Relaxed surfaces of Fe3Rh4Si (I4/mmm)

Miller indices refer to the conventional cell with roughly a = 4.1 Å, c = 12.7 Å. A slab's termination, or an adsorbate's site, needn't be the most stable one. Unless it was free, the lattice is the bulk crystal's, which may come from another functional.

A (100) slab (15 Fe, 20 Rh and 5 Si atoms, net moment 59.8 μB), relaxed in RPBE:
40
Lattice="4.117 0 0 0 12.8801 0 0 0 22.574" pbc="T T F"
Fe 0 0 6.957
Rh 2.058 4.953 7.199
Si 0 6.44 7.183
Rh 2.058 7.927 7.199
Rh 2.058 1.547 7.287
Fe 0 3.186 7.286
Fe 0 9.694 7.286
Rh 2.058 11.333 7.287
Si 2.058 0 9.192
Rh 0 1.458 9.208
Fe 2.058 3.236 9.247
Fe 2.058 6.44 9.188
Fe 2.058 9.644 9.247
Rh 0 11.422 9.208
Rh 0 4.936 9.258
Rh 0 7.944 9.258
Fe 0 0 11.287
Rh 2.058 1.5 11.287
Fe 0 3.185 11.287
Rh 2.058 4.945 11.287
Si 0 6.44 11.287
Rh 2.058 7.935 11.287
Fe 0 9.695 11.287
Rh 2.058 11.38 11.287
Fe 2.058 3.236 13.327
Rh 0 4.936 13.316
Rh 0 7.944 13.316
Fe 2.058 9.644 13.327
Si 2.058 0 13.382
Rh 0 1.458 13.366
Fe 2.058 6.44 13.386
Rh 0 11.422 13.366
Rh 2.058 1.547 15.287
Fe 0 3.186 15.288
Fe 0 9.694 15.288
Rh 2.058 11.333 15.287
Rh 2.058 4.953 15.375
Si 0 6.44 15.391
Rh 2.058 7.927 15.375
Fe 0 0 15.617

A (100) slab with O added as an adsorbate (30 Fe, 1 O, 40 Rh and 10 Si atoms, net moment 119.8 μB), relaxed in RPBE with the first 48 atoms held:
81
Lattice="8.234 0 0 0 12.8801 0 0 0 22.574" pbc="T T F"
Fe 0 0 5.707
Fe 4.117 0 5.707
Rh 2.058 4.953 5.949
Rh 6.175 4.953 5.949
Si 0 6.44 5.933
Si 4.117 6.44 5.933
Rh 2.058 7.927 5.949
Rh 6.175 7.927 5.949
Rh 2.058 1.547 6.037
Rh 6.175 1.547 6.037
Fe 0 3.186 6.036
Fe 4.117 3.186 6.036
Fe 0 9.694 6.036
Fe 4.117 9.694 6.036
Rh 2.058 11.333 6.037
Rh 6.175 11.333 6.037
Si 2.058 0 7.942
Si 6.175 0 7.942
Fe 2.058 6.44 7.938
Fe 6.175 6.44 7.938
Rh 0 1.458 7.958
Rh 4.117 1.458 7.958
Fe 2.058 3.236 7.997
Fe 6.175 3.236 7.997
Rh 0 4.936 8.008
Rh 4.117 4.936 8.008
Rh 0 7.944 8.008
Rh 4.117 7.944 8.008
Fe 2.058 9.644 7.997
Fe 6.175 9.644 7.997
Rh 0 11.422 7.958
Rh 4.117 11.422 7.958
Fe 0 0 10.037
Fe 4.117 0 10.037
Rh 2.058 1.5 10.037
Rh 6.175 1.5 10.037
Fe 0 3.185 10.037
Fe 4.117 3.185 10.037
Rh 2.058 4.945 10.037
Rh 6.175 4.945 10.037
Si 0 6.44 10.037
Si 4.117 6.44 10.037
Rh 2.058 7.935 10.037
Rh 6.175 7.935 10.037
Fe 0 9.695 10.037
Fe 4.117 9.695 10.037
Rh 2.058 11.38 10.037
Rh 6.175 11.38 10.037
Rh 0 1.511 12.087
Rh 4.117 1.455 12.13
Fe 2.076 3.228 12.099
Fe 6.158 3.228 12.099
Rh 0 4.878 12.092
Rh 4.117 4.933 12.067
Fe 2.055 6.433 12.132
Fe 6.179 6.433 12.132
Rh 0 7.917 12.059
Rh 4.117 7.946 12.064
Fe 2.038 9.644 12.064
Fe 6.196 9.644 12.064
Rh 4.117 11.403 12.104
Rh 0 11.45 12.125
Si 2.055 12.878 12.132
Si 6.179 12.878 12.132
Rh 2.111 1.502 14.034
Rh 6.123 1.502 14.034
Fe 0 9.695 14.023
Rh 2.064 11.309 14.033
Rh 6.17 11.309 14.033
Fe 4.117 3.204 14.065
Rh 2.06 4.975 14.123
Rh 6.174 4.975 14.123
Si 0 6.432 14.139
Si 4.117 6.464 14.14
Rh 2.057 7.944 14.113
Rh 6.177 7.944 14.113
Fe 4.117 9.676 14.051
Fe 0 3.224 14.193
Fe 0 12.838 14.407
Fe 4.117 12.831 14.364
O 0 1.647 15.27

A (100) slab with O added as an adsorbate (30 Fe, 1 O, 40 Rh and 10 Si atoms, net moment 119.6 μB), relaxed in RPBE with the first 48 atoms held:
81
Lattice="8.234 0 0 0 12.8801 0 0 0 22.574" pbc="T T F"
Fe 0 0 5.707
Fe 4.117 0 5.707
Rh 2.058 4.953 5.949
Rh 6.175 4.953 5.949
Si 0 6.44 5.933
Si 4.117 6.44 5.933
Rh 2.058 7.927 5.949
Rh 6.175 7.927 5.949
Rh 2.058 1.547 6.037
Rh 6.175 1.547 6.037
Fe 0 3.186 6.036
Fe 4.117 3.186 6.036
Fe 0 9.694 6.036
Fe 4.117 9.694 6.036
Rh 2.058 11.333 6.037
Rh 6.175 11.333 6.037
Si 2.058 0 7.942
Si 6.175 0 7.942
Fe 2.058 6.44 7.938
Fe 6.175 6.44 7.938
Rh 0 1.458 7.958
Rh 4.117 1.458 7.958
Fe 2.058 3.236 7.997
Fe 6.175 3.236 7.997
Rh 0 4.936 8.008
Rh 4.117 4.936 8.008
Rh 0 7.944 8.008
Rh 4.117 7.944 8.008
Fe 2.058 9.644 7.997
Fe 6.175 9.644 7.997
Rh 0 11.422 7.958
Rh 4.117 11.422 7.958
Fe 0 0 10.037
Fe 4.117 0 10.037
Rh 2.058 1.5 10.037
Rh 6.175 1.5 10.037
Fe 0 3.185 10.037
Fe 4.117 3.185 10.037
Rh 2.058 4.945 10.037
Rh 6.175 4.945 10.037
Si 0 6.44 10.037
Si 4.117 6.44 10.037
Rh 2.058 7.935 10.037
Rh 6.175 7.935 10.037
Fe 0 9.695 10.037
Fe 4.117 9.695 10.037
Rh 2.058 11.38 10.037
Rh 6.175 11.38 10.037
Si 2.05 0.008 12.14
Rh 4.105 1.452 12.109
Rh 8.232 1.556 12.094
Fe 2.102 3.23 12.1
Fe 6.126 3.234 12.089
Rh 8.233 4.844 12.1
Rh 4.117 4.947 12.064
Fe 2.047 6.433 12.131
Fe 6.186 6.423 12.134
Rh 4.117 7.941 12.063
Rh 8.232 7.907 12.062
Fe 2.031 9.645 12.063
Fe 6.2 9.647 12.077
Rh 4.112 11.406 12.105
Rh 8.231 11.481 12.131
Si 6.18 12.875 12.117
Rh 2.129 1.516 14.042
Rh 6.09 1.502 13.999
Fe 4.112 3.21 14.046
Fe 4.122 9.681 14.042
Fe 8.211 9.701 14.002
Rh 2.048 11.299 14.028
Rh 6.173 11.343 14.038
Rh 6.18 4.945 14.128
Rh 2.054 4.984 14.121
Si 8.231 6.419 14.141
Si 4.111 6.459 14.138
Rh 6.17 7.921 14.115
Rh 2.054 7.951 14.111
Fe 8.231 3.188 14.238
Fe 8.223 0.016 14.43
Fe 4.099 12.823 14.359
O 0.371 1.65 15.317

A (100) slab (30 Fe, 40 Rh and 10 Si atoms, net moment 119.2 μB), relaxed in RPBE with the first 48 atoms held:
80
Lattice="8.234 0 0 0 12.8801 0 0 0 22.574" pbc="T T F"
Fe 0 0 5.707
Fe 4.117 0 5.707
Rh 2.058 4.953 5.949
Rh 6.175 4.953 5.949
Si 0 6.44 5.933
Si 4.117 6.44 5.933
Rh 2.058 7.927 5.949
Rh 6.175 7.927 5.949
Rh 2.058 1.547 6.037
Rh 6.175 1.547 6.037
Fe 0 3.186 6.036
Fe 4.117 3.186 6.036
Fe 0 9.694 6.036
Fe 4.117 9.694 6.036
Rh 2.058 11.333 6.037
Rh 6.175 11.333 6.037
Si 2.058 0 7.942
Si 6.175 0 7.942
Fe 2.058 6.44 7.938
Fe 6.175 6.44 7.938
Rh 0 1.458 7.958
Rh 4.117 1.458 7.958
Fe 2.058 3.236 7.997
Fe 6.175 3.236 7.997
Rh 0 4.936 8.008
Rh 4.117 4.936 8.008
Rh 0 7.944 8.008
Rh 4.117 7.944 8.008
Fe 2.058 9.644 7.997
Fe 6.175 9.644 7.997
Rh 0 11.422 7.958
Rh 4.117 11.422 7.958
Fe 0 0 10.037
Fe 4.117 0 10.037
Rh 2.058 1.5 10.037
Rh 6.175 1.5 10.037
Fe 0 3.185 10.037
Fe 4.117 3.185 10.037
Rh 2.058 4.945 10.037
Rh 6.175 4.945 10.037
Si 0 6.44 10.037
Si 4.117 6.44 10.037
Rh 2.058 7.935 10.037
Rh 6.175 7.935 10.037
Fe 0 9.695 10.037
Fe 4.117 9.695 10.037
Rh 2.058 11.38 10.037
Rh 6.175 11.38 10.037
Si 2.058 0.002 12.128
Si 6.175 0 12.13
Rh -0.001 1.459 12.115
Rh 4.117 1.468 12.114
Fe 2.052 3.237 12.075
Fe 6.181 3.237 12.073
Rh -0.001 4.939 12.069
Rh 4.118 4.928 12.067
Fe 2.061 6.438 12.136
Fe 6.174 6.439 12.136
Rh 0.001 7.94 12.067
Rh 4.117 7.935 12.065
Fe 2.063 9.647 12.083
Fe 6.172 9.646 12.077
Rh 0.001 11.426 12.116
Rh 4.116 11.432 12.118
Rh 2.058 1.542 14.035
Rh 6.175 1.548 14.032
Fe 0.002 3.188 14.049
Fe 4.116 3.186 14.047
Fe 0.014 9.693 14.029
Fe 4.102 9.694 14.027
Rh 2.058 11.349 14.042
Rh 6.176 11.335 14.038
Rh 2.058 4.95 14.124
Rh 6.177 4.956 14.128
Si 0 6.435 14.143
Si 4.119 6.438 14.141
Rh 2.061 7.914 14.129
Rh 6.174 7.927 14.122
Fe 4.123 0.002 14.367
Fe 8.227 0.009 14.366
